Relaxed structures: R3m BaTiO3(11-20) on Ia-3 La2O3(110)

4 cells of BaTiO3(11-20) on 1 of La2O3(110), with [1-100] along [1-1-1]; the film is strained by +0.2% and +0.0% in the plane and +0.5% along its normal. The learned potential PET-MAD placed the film on the substrate, for up to three pairs of terminations. DFT then relaxed up to 6 Å on each side of the interface, with the rest of the substrate held and the rest of the film rigid, and the same atoms of each slab alone.

The strained slab of R3m BaTiO3(11-20) alone (28 Ba, 84 O and 28 Ti atoms), relaxed in r2SCAN+rVV10:
140
Lattice="9.8162 0 0 -3.2721 9.2548 0 0 0 33.6" pbc="T T F"
O 0.813 0.909 7.142
O 7.355 3.221 7.141
O 4.083 5.535 7.141
O 0.812 7.849 7.141
Ba 3.24 0.891 8.18
Ba -0.033 3.205 8.178
Ba 6.511 5.519 8.179
Ba 3.24 7.832 8.18
O 8.091 0.774 8.312
O 4.818 3.088 8.313
O 1.546 5.402 8.312
O -1.727 7.715 8.312
Ti 6.641 2.237 8.38
Ti 3.369 4.55 8.38
Ti 0.098 6.864 8.38
Ti -3.174 9.178 8.38
O 5.624 0.756 9.632
O 2.352 3.07 9.632
O -0.921 5.383 9.632
O 5.624 7.697 9.632
O 0.76 0.818 9.804
O 7.304 3.132 9.804
O 4.031 5.445 9.803
O 0.759 7.759 9.803
O 3.266 0.834 11.101
Ba 8.145 0.911 11.15
Ti 1.61 2.184 11.1
O -0.007 3.148 11.102
Ti 8.154 4.497 11.1
Ba 1.601 5.538 11.15
O 6.537 5.461 11.102
Ti 4.883 6.811 11.101
O 3.266 7.775 11.102
Ba -1.671 7.852 11.15
Ti 1.61 9.124 11.101
Ba 4.873 3.224 11.15
O 5.695 0.848 12.483
O 2.422 3.162 12.483
O -0.85 5.476 12.483
O 5.694 7.789 12.483
O 0.782 0.845 12.585
O 7.326 3.158 12.585
O 4.054 5.472 12.585
O 0.782 7.786 12.585
O 8.175 0.821 13.958
Ba 3.243 0.933 13.957
Ti 6.521 2.187 13.957
O 4.903 3.135 13.958
Ba -0.03 3.247 13.957
Ti 3.249 4.501 13.957
O 1.631 5.448 13.958
Ba 6.515 5.561 13.957
Ti -0.023 6.815 13.957
O -1.641 7.762 13.958
Ba 3.243 7.875 13.957
Ti 6.521 9.129 13.957
O 0.76 0.821 15.36
O 5.67 0.821 15.4
O 2.398 3.135 15.4
O 7.304 3.135 15.36
O -0.874 5.448 15.4
O 4.032 5.449 15.36
O 0.76 7.762 15.36
O 5.67 7.762 15.4
O 3.267 0.821 16.8
Ba 8.151 0.933 16.799
Ti 1.613 2.187 16.799
O -0.005 3.135 16.8
Ba 4.878 3.247 16.799
Ti 8.157 4.501 16.799
O 6.54 5.448 16.8
Ba 1.607 5.561 16.799
Ti 4.885 6.815 16.799
O 3.267 7.762 16.8
Ba -1.666 7.875 16.799
Ti 1.613 9.129 16.799
O 0.762 0.821 18.242
O 5.668 0.821 18.202
O 2.396 3.135 18.202
O 7.306 3.135 18.242
O -0.876 5.449 18.202
O 4.035 5.448 18.242
O 0.762 7.762 18.242
O 5.668 7.762 18.202
O 8.175 0.821 19.642
Ba 3.243 0.933 19.641
Ti 6.521 2.187 19.641
O 4.903 3.135 19.642
Ba -0.03 3.247 19.641
Ti 3.249 4.501 19.641
O 1.631 5.448 19.642
Ba 6.515 5.561 19.641
Ti -0.023 6.815 19.641
O -1.641 7.762 19.642
Ba 3.243 7.875 19.641
Ti 6.521 9.129 19.641
O 0.76 0.821 21.044
O 7.304 3.135 21.044
O 4.032 5.449 21.044
O 0.76 7.762 21.044
O 5.67 0.821 21.084
O 2.398 3.135 21.084
O -0.874 5.448 21.084
O 5.67 7.762 21.084
Ba 8.134 0.91 22.442
Ba 4.861 3.223 22.442
Ba 1.589 5.537 22.442
Ba -1.683 7.851 22.442
O 3.263 0.831 22.496
Ti 1.598 2.181 22.502
O -0.009 3.145 22.496
Ti 8.142 4.495 22.502
O 6.535 5.459 22.496
Ti 4.87 6.808 22.502
O 3.263 7.772 22.496
Ti 1.598 9.122 22.502
O 0.757 0.823 23.806
O 7.301 3.136 23.806
O 4.029 5.45 23.806
O 0.757 7.764 23.806
O 5.627 0.752 23.959
O 2.355 3.066 23.959
O -0.917 5.38 23.959
O 5.627 7.694 23.959
Ti 6.616 2.247 25.218
Ti 3.344 4.56 25.218
Ti 0.071 6.874 25.218
Ti -3.201 9.188 25.218
O 8.091 0.754 25.3
O 4.819 3.068 25.3
O 1.547 5.381 25.3
O -1.725 7.695 25.3
Ba 3.233 0.896 25.438
Ba -0.039 3.21 25.438
Ba 6.505 5.523 25.438
Ba 3.233 7.837 25.438
O 0.804 0.889 26.471
O 7.348 3.203 26.471
O 4.076 5.516 26.471
O 0.804 7.83 26.471

The interface (28 Ba, 40 La, 144 O and 28 Ti atoms), relaxed in r2SCAN+rVV10:
240
Lattice="9.8162 0 0 -3.2721 9.2548 0 0 0 51.84" pbc="T T F"
O 5.573 0.933 6.607
La 1.867 5.608 6.556
O 4.21 5.542 6.739
O 5.866 8.563 6.653
La 4.71 3.201 6.796
O -0.43 5.976 6.847
La -1.835 7.83 6.764
La 7.859 1.274 6.959
O 2.182 3.456 6.96
O 6.941 3.511 7.054
O -0.828 9.176 8.272
O 2.235 6.875 8.437
La 4.751 7.072 8.354
O -0.577 2.401 8.582
La -1.573 4.601 8.577
La 1.604 9.248 8.628
O 7.155 6.83 8.678
O 7.274 0.117 8.924
La 1.767 2.192 8.89
O 4.268 2.349 8.909
O 7.106 3.474 10.501
O 4.337 5.976 10.49
La -1.453 7.955 10.468
O -0.543 5.659 10.611
La 8.341 1.429 10.666
O 2.224 3.686 10.739
La 1.822 6.041 10.667
O 0.886 0.883 10.817
O 0.866 8.359 10.802
La 4.739 3.617 10.875
O 4.167 9.246 12.347
La 7.994 4.759 12.419
O -2.488 7.166 12.437
O 4.056 2.019 12.558
La 1.636 2.314 12.647
La 4.908 6.941 12.647
O -0.784 2.609 12.737
O 5.649 4.636 12.948
O 2.488 6.716 12.858
La 1.822 9.123 12.876
La 8.367 1.025 14.423
O 2.377 3.726 14.494
O -0.895 5.52 14.508
O 1.041 0.953 14.583
La 4.722 3.207 14.651
La -1.823 7.834 14.651
O 0.551 8.241 14.719
O 5.993 1.169 14.809
O 5.503 7.937 14.794
La 1.45 5.916 14.879
O 8.775 2.271 16.444
La 1.45 2.446 16.426
O 5.76 4.558 16.355
O 2.721 7.071 16.565
La 4.908 0 16.655
O 3.823 2.184 16.744
La -1.636 4.627 16.655
La 5.095 6.809 16.883
O -2.231 6.984 16.865
O 0.784 4.697 16.955
La 5.095 3.339 18.43
O 1.041 1.318 18.516
O 0.551 8.085 18.501
O 5.993 1.014 18.591
La 8.367 1.421 18.659
La 1.822 6.048 18.659
O 5.503 8.302 18.726
O 7.439 3.735 18.801
O 4.167 5.529 18.816
La -1.823 8.23 18.887
O 0.858 4.6 20.432
La 4.77 0.129 20.506
O 4.125 2.538 20.558
O 2.542 7.23 20.606
O 7.403 6.704 20.68
La 4.942 6.946 20.679
O 8.932 2.111 20.839
La 1.611 2.216 20.826
O -0.874 9.218 20.757
La -1.453 4.524 20.855
La 1.907 5.701 22.347
O 6.035 1.01 22.52
O 4.624 5.42 22.493
La -1.658 8.145 22.613
La 4.869 3.117 22.686
O 5.724 8.153 22.752
O 0.758 1.155 22.874
La 8.289 1.246 22.901
O 7.357 3.594 22.872
O 2.492 3.527 22.979
O -0.406 6.009 23.039
O 3.386 0.512 23.222
O 2.832 7.432 23.456
La 4.813 6.84 24.396
La 1.798 9.1 24.493
La 1.984 1.989 24.557
La -1.568 4.762 24.592
O -0.258 2.859 25.473
O 4.25 2.126 25.744
O 5.974 4.657 25.721
O -2.386 6.819 25.68
O 4.185 9.072 25.706
O -0.608 9.231 25.926
O 2.608 6.807 26.028
Ba 6.665 2.274 27.102
O 1.832 2.354 27.123
O -1.354 4.644 27.108
Ti 6.637 5.761 27.076
Ti 3.404 8.003 27.127
Ba -3.109 9.141 27.081
Ti 3.487 1.067 27.15
Ba 3.531 4.536 27.18
O 5.096 6.885 27.167
Ba 0.11 6.972 27.19
O 1.835 9.203 27.205
Ti 0.135 3.353 27.284
O -0.647 2.246 28.442
O 1.049 4.627 28.43
O 5.951 4.568 28.545
O 4.339 2.289 28.598
O -2.257 6.969 28.569
O -0.623 9.233 28.646
O 4.324 9.236 28.601
O 2.674 6.905 28.697
Ti 8.229 1.034 29.995
Ba 1.816 2.267 30.004
O 6.801 2.259 29.962
Ti 5.01 3.402 29.972
Ba -1.5 4.609 29.987
O 3.519 4.551 29.951
Ti 1.741 5.772 29.955
O 0.226 6.868 29.953
Ba 5.07 6.868 29.983
Ti -1.577 8.068 29.953
O -3.057 9.233 29.967
Ba 1.776 9.203 29.997
O 1.048 4.597 31.327
O -0.591 2.3 31.402
O 4.33 2.295 31.373
O 5.955 4.603 31.419
O -2.232 6.93 31.367
O 2.66 6.902 31.439
O -0.602 9.233 31.437
O 4.309 9.227 31.375
Ti 3.327 1.065 32.805
O 1.895 2.274 32.807
Ba 6.689 2.26 32.805
Ti 0.055 3.378 32.805
O -1.377 4.588 32.807
Ba 3.417 4.574 32.805
Ti 6.6 5.692 32.805
Ba 0.145 6.888 32.805
O 5.167 6.902 32.807
Ti 3.327 8.006 32.805
Ba -3.127 9.201 32.805
O 1.895 9.215 32.807
O 2.695 0.011 34.208
O 7.604 0.008 34.248
O -0.577 2.325 34.208
O 4.332 2.322 34.248
O 1.06 4.636 34.248
O 5.967 4.638 34.208
O -2.212 6.95 34.248
O 2.695 6.952 34.208
Ti 8.236 1.065 35.647
Ba 1.781 2.26 35.647
O 6.803 2.274 35.649
Ti 4.963 3.378 35.647
Ba -1.491 4.574 35.647
O 3.531 4.588 35.649
Ti 1.691 5.692 35.647
O 0.259 6.902 35.649
Ba 5.053 6.888 35.647
Ti -1.581 8.006 35.647
O -3.013 9.215 35.649
Ba 1.781 9.201 35.647
O 2.696 0.008 37.09
O 7.603 0.011 37.05
O -0.576 2.322 37.09
O 4.331 2.325 37.05
O 1.059 4.638 37.05
O 5.968 4.636 37.09
O 2.696 6.95 37.09
O -2.213 6.952 37.05
Ti 3.327 1.065 38.489
O 1.895 2.274 38.491
Ba 6.689 2.26 38.489
Ti 0.055 3.378 38.489
O -1.377 4.588 38.491
Ba 3.417 4.574 38.489
Ti 6.6 5.692 38.489
Ba 0.145 6.888 38.489
O 5.167 6.902 38.491
Ti 3.327 8.006 38.489
Ba -3.127 9.201 38.489
O 1.895 9.215 38.491
O 2.695 0.011 39.893
O 7.604 0.008 39.932
O -0.577 2.325 39.893
O 4.332 2.322 39.932
O 1.06 4.636 39.932
O 5.967 4.638 39.893
O -2.212 6.95 39.932
O 2.695 6.952 39.893
Ti 8.237 1.081 41.35
Ba 1.797 2.284 41.29
O 6.792 2.275 41.344
Ti 4.965 3.394 41.35
Ba -1.475 4.598 41.29
O 3.52 4.589 41.344
Ti 1.692 5.708 41.35
O 0.248 6.902 41.344
Ba 5.069 6.912 41.29
Ti -1.58 8.022 41.35
O -3.024 9.216 41.344
Ba 1.797 9.225 41.29
O 2.693 0.013 42.654
O -0.579 2.326 42.654
O 5.965 4.64 42.654
O 2.693 6.954 42.654
O 7.654 0.072 42.808
O 4.382 2.386 42.808
O 1.11 4.7 42.808
O -2.162 7.014 42.808
O 5.202 0.062 44.148
Ti 3.303 0.956 44.066
O 1.93 2.376 44.148
Ti 0.031 3.27 44.066
O -1.342 4.69 44.148
Ti 6.575 5.583 44.066
O 5.202 7.003 44.148
Ti 3.303 7.897 44.066
Ba 6.721 2.282 44.286
Ba 3.449 4.595 44.286
Ba 0.177 6.909 44.286
Ba -3.095 9.223 44.286
O -0.626 2.261 45.32
O 5.918 4.574 45.32
O 2.646 6.888 45.32
O -0.626 9.202 45.32
